Relaxed structures: Pnma Sr2Si(001) on Fm-3m KH(100)

3 cells of Sr2Si(001) on 8 of KH(100), with [100] along [011]; the film is strained by +3.5% and −1.7% in the plane and −0.7% along its normal. The learned potential PET-MAD placed the film on the substrate, for up to three pairs of terminations. DFT then relaxed up to 6 Å on each side of the interface, with the rest of the substrate held and the rest of the film rigid, and the same atoms of each slab alone.

The interface (56 H, 56 K, 30 Si and 60 Sr atoms), relaxed in r2SCAN+rVV10:
202
Lattice="7.9528 0 0 0 15.9056 0 0 0 56" pbc="T T F"
K 0 0 7.123
K 3.976 0 7.123
K 0 3.976 7.123
K 3.976 3.976 7.123
K 0 7.953 7.123
K 3.976 7.953 7.123
K 0 11.929 7.123
K 3.976 11.929 7.123
H 1.983 1.987 7.169
H 5.959 1.987 7.169
H 1.983 5.963 7.169
H 5.959 5.963 7.169
H 1.983 9.94 7.169
H 5.959 9.94 7.169
H 1.983 13.916 7.169
H 5.959 13.916 7.169
H 3.975 0.004 9.933
H 7.951 0.004 9.933
K 1.997 1.996 9.936
K 5.974 1.996 9.936
H 3.975 3.98 9.933
H 7.951 3.98 9.933
K 1.997 5.972 9.936
K 5.974 5.972 9.936
H 3.975 7.957 9.933
H 7.951 7.957 9.933
K 1.997 9.949 9.936
K 5.974 9.949 9.936
H 3.975 11.933 9.933
H 7.951 11.933 9.933
K 1.997 13.925 9.936
K 5.974 13.925 9.936
K 0 0 12.743
K 3.976 0 12.743
H 1.988 1.988 12.743
H 5.965 1.988 12.743
K 0 3.976 12.743
K 3.976 3.976 12.743
H 1.988 5.965 12.743
H 5.965 5.965 12.743
K 0 7.953 12.743
K 3.976 7.953 12.743
H 1.988 9.941 12.743
H 5.965 9.941 12.743
K 0 11.929 12.743
K 3.976 11.929 12.743
H 1.988 13.917 12.743
H 5.965 13.917 12.743
H 0 0 15.555
H 3.976 0 15.555
K 1.988 1.988 15.555
K 5.965 1.988 15.555
H 0 3.976 15.555
H 3.976 3.976 15.555
K 1.988 5.965 15.555
K 5.965 5.965 15.555
H 0 7.953 15.555
H 3.976 7.953 15.555
K 1.988 9.941 15.555
K 5.965 9.941 15.555
H 0 11.929 15.555
H 3.976 11.929 15.555
K 1.988 13.917 15.555
K 5.965 13.917 15.555
K 0 0 18.367
K 3.976 0 18.367
H 1.988 1.988 18.367
H 5.965 1.988 18.367
K 0 3.976 18.367
K 3.976 3.976 18.367
H 1.988 5.965 18.367
H 5.965 5.965 18.367
K 0 7.953 18.367
K 3.976 7.953 18.367
H 1.988 9.941 18.367
H 5.965 9.941 18.367
K 0 11.929 18.367
K 3.976 11.929 18.367
H 1.988 13.917 18.367
H 5.965 13.917 18.367
K 2.07 13.915 21.035
H 7.86 0.022 21.108
K 5.95 2.018 21.075
K 5.951 9.917 21.067
H 7.86 11.912 21.092
H 4.077 0.034 21.195
H 0.013 3.928 21.208
K 2.01 5.974 21.249
H 0.015 8.013 21.21
H 4.087 11.901 21.193
K 5.913 13.924 21.159
K 2.032 1.907 21.259
H 3.974 3.945 21.294
K 5.955 5.97 21.269
H 3.977 7.993 21.292
K 2.039 10.036 21.263
H 1.87 13.91 23.493
K 7.889 12.129 23.744
K 7.915 15.72 23.775
H 1.849 1.67 24.034
K 0.147 3.924 23.969
H 6.115 5.979 23.978
K 0.144 8.055 23.975
H 1.835 10.3 24.029
H 1.863 5.99 24.202
K 3.895 4.007 24.384
K 3.91 7.931 24.39
H 6.037 13.934 24.406
K 3.814 15.68 24.448
K 3.839 12.142 24.489
H 6.961 2.018 25.338
H 6.94 9.977 25.324
Sr 1.153 1.036 26.732
Sr 1.142 10.994 26.727
Sr 1.374 6.01 26.9
Si 2.863 13.965 27.322
Sr 6.124 13.968 27.359
Sr 6.161 3.224 27.517
Sr 6.157 8.803 27.519
Si 3.024 3.387 27.574
Si 3.021 8.644 27.565
Sr 3.816 0.636 29.086
Sr 3.812 11.39 29.086
Si 7.012 0.676 29.235
Sr 4.015 6.015 29.153
Si 7.129 6.018 29.182
Si 7.011 11.359 29.231
Sr 1.062 13.974 29.916
Sr 1.166 3.41 30.071
Sr 1.167 8.63 30.067
Sr 5.144 3.295 31.41
Sr 5.146 8.723 31.411
Sr 5.178 13.963 31.407
Si 3.061 0.689 32.16
Si 3.061 5.99 32.16
Si 3.061 11.292 32.16
Sr 7.809 0.716 32.319
Sr 7.809 6.018 32.319
Sr 7.809 11.32 32.319
Sr 2.316 3.34 33.845
Sr 2.316 8.642 33.845
Sr 2.316 13.943 33.845
Si 7.061 3.371 34.004
Si 7.061 8.672 34.004
Si 7.061 13.974 34.004
Sr 4.939 0.686 34.763
Sr 4.939 5.988 34.763
Sr 4.939 11.29 34.763
Sr 0.969 0.676 36.151
Sr 0.969 5.978 36.151
Sr 0.969 11.28 36.151
Si 3.091 3.362 36.904
Si 3.091 8.664 36.904
Si 3.091 13.966 36.904
Sr 6.296 3.341 37.066
Sr 6.296 8.642 37.066
Sr 6.296 13.944 37.066
Sr 3.834 0.715 38.595
Sr 3.834 6.017 38.595
Sr 3.834 11.318 38.595
Si 7.039 0.687 38.754
Si 7.039 5.989 38.754
Si 7.039 11.291 38.754
Sr 1.205 3.369 39.512
Sr 1.205 8.671 39.512
Sr 1.205 13.972 39.512
Sr 5.181 3.372 40.898
Sr 5.181 8.674 40.898
Sr 5.181 13.976 40.898
Si 3.061 0.689 41.657
Si 3.061 5.99 41.657
Si 3.061 11.292 41.657
Sr 7.809 0.716 41.815
Sr 7.809 6.018 41.815
Sr 7.809 11.32 41.815
Sr 2.316 3.34 43.341
Sr 2.316 8.642 43.341
Sr 2.316 13.943 43.341
Si 7.061 3.371 43.5
Si 7.061 8.672 43.5
Si 7.061 13.974 43.5
Sr 4.999 0.699 44.263
Sr 4.999 6 44.263
Sr 4.999 11.302 44.263
Sr 1.082 0.678 45.677
Sr 1.082 5.98 45.677
Sr 1.082 11.282 45.677
Si 3.053 3.333 46.516
Sr 6.22 3.339 46.521
Si 3.053 8.635 46.516
Sr 6.22 8.641 46.521
Si 3.053 13.936 46.516
Sr 6.22 13.943 46.521
Si 7.132 0.689 48.095
Si 7.132 5.991 48.095
Si 7.132 11.293 48.095
Sr 4.053 0.681 48.264
Sr 4.053 5.982 48.264
Sr 4.053 11.284 48.264
Sr 0.791 3.336 48.888
Sr 0.791 8.638 48.888
Sr 0.791 13.94 48.888

The strained slab of Pnma Sr2Si(001) alone (30 Si and 60 Sr atoms), relaxed in r2SCAN+rVV10:
90
Lattice="7.9528 0 0 0 15.9056 0 0 0 35.84" pbc="T T F"
Sr 1.435 0.723 6.848
Sr 1.435 6.026 6.849
Sr 1.436 11.327 6.848
Sr 6.137 3.375 7.522
Sr 6.137 8.676 7.522
Sr 6.138 13.978 7.521
Si 3.012 3.373 7.656
Si 3.013 8.675 7.657
Si 3.013 13.977 7.657
Sr 3.941 0.72 9.232
Si 7.12 0.726 9.235
Sr 3.941 6.021 9.232
Si 7.12 6.028 9.235
Sr 3.942 11.324 9.232
Si 7.121 11.33 9.234
Sr 1.137 3.378 10.093
Sr 1.136 8.681 10.092
Sr 1.137 13.981 10.092
Sr 5.159 3.364 11.503
Sr 5.157 8.665 11.503
Sr 5.159 13.969 11.502
Si 3.089 0.695 12.251
Si 3.089 5.997 12.251
Si 3.089 11.299 12.251
Sr 7.837 0.723 12.41
Sr 7.837 6.025 12.41
Sr 7.837 11.326 12.41
Sr 2.344 3.346 13.935
Sr 2.344 8.648 13.935
Sr 2.344 13.95 13.935
Si 7.089 3.377 14.095
Si 7.089 8.679 14.095
Si 7.089 13.981 14.095
Sr 4.968 0.693 14.854
Sr 4.968 5.995 14.854
Sr 4.968 11.297 14.854
Sr 0.997 0.682 16.241
Sr 0.997 5.984 16.241
Sr 0.997 11.286 16.241
Si 3.119 3.369 16.994
Si 3.119 8.671 16.994
Si 3.119 13.973 16.994
Sr 6.324 3.347 17.156
Sr 6.324 8.649 17.156
Sr 6.324 13.951 17.156
Sr 3.862 0.721 18.686
Sr 3.862 6.023 18.686
Sr 3.862 11.325 18.686
Si 7.067 0.694 18.845
Si 7.067 5.996 18.845
Si 7.067 11.298 18.845
Sr 1.233 3.375 19.602
Sr 1.233 8.677 19.602
Sr 1.233 13.979 19.602
Sr 5.209 3.379 20.989
Sr 5.209 8.681 20.989
Sr 5.209 13.983 20.989
Si 3.089 0.695 21.747
Si 3.089 5.997 21.747
Si 3.089 11.299 21.747
Sr 7.837 0.723 21.906
Sr 7.837 6.025 21.906
Sr 7.837 11.326 21.906
Sr 2.344 3.346 23.431
Sr 2.344 8.648 23.431
Sr 2.344 13.95 23.431
Si 7.089 3.377 23.591
Si 7.089 8.679 23.591
Si 7.089 13.981 23.591
Sr 5.027 0.705 24.354
Sr 5.027 6.007 24.354
Sr 5.027 11.309 24.354
Sr 1.11 0.685 25.768
Sr 1.11 5.987 25.768
Sr 1.11 11.289 25.768
Si 3.081 3.339 26.606
Sr 6.248 3.346 26.612
Si 3.081 8.641 26.606
Sr 6.248 8.648 26.612
Si 3.081 13.943 26.606
Sr 6.248 13.95 26.612
Si 7.16 0.696 28.186
Si 7.16 5.998 28.186
Si 7.16 11.299 28.186
Sr 4.081 0.687 28.355
Sr 4.081 5.989 28.355
Sr 4.081 11.291 28.355
Sr 0.819 3.343 28.979
Sr 0.819 8.645 28.979
Sr 0.819 13.947 28.979
